Relaxed structures from a DFT study of a free-standing (100) film of 6 cation layers cut from monoclinic (P21/c) HfO2; with 2 × (O added as a peroxide) on each face per 27 Å² cell

They can include metastable forms, forms that only their symmetry keeps from distorting, and reference structures, such as a clean host or a free molecule. Many lattices were held, and may come from another functional. Learned potentials proposed many of the starting structures, and made any amorphous part.

A film (12 Hf and 28 O atoms), relaxed in r2SCAN+rVV10:
40
Lattice="5.1829 0 0 0 5.2489 0 0 0 29.4" pbc="T T F"
O 3.313 1.069 6.995
O 4.383 1.982 7.033
O 0.728 4.7 7.447
O 1.808 3.656 7.465
Hf 2.43 0.179 8.516
Hf 0.093 2.937 8.484
O 3.869 4.161 9.375
O 3.791 1.519 9.52
O 1.255 1.588 9.626
O 1.24 4.206 10.055
Hf 4.974 0.302 10.801
Hf 2.761 2.903 10.787
O 4.386 2.077 11.832
O 3.447 4.648 11.81
O 0.862 0.25 12.546
O 1.792 2.825 12.56
Hf 0.217 2.004 13.584
Hf 2.396 4.624 13.572
O 3.852 0.672 14.423
O 3.938 3.292 14.451
O 1.263 3.406 14.95
O 1.349 0.777 14.977
Hf 2.804 2.074 15.828
Hf 4.983 4.695 15.817
O 3.408 3.874 16.84
O 4.339 1.2 16.853
O 1.754 2.05 17.59
O 0.813 4.621 17.569
Hf 0.226 1.149 18.6
Hf 2.439 3.796 18.613
O 3.959 2.492 19.345
O 3.944 5.111 19.774
O 1.408 5.18 19.881
O 1.33 2.539 20.025
Hf 2.769 1.272 20.884
Hf 5.106 3.762 20.916
O 3.39 3.044 21.934
O 4.471 2 21.953
O 1.884 0.383 22.405
O 0.813 4.719 22.367
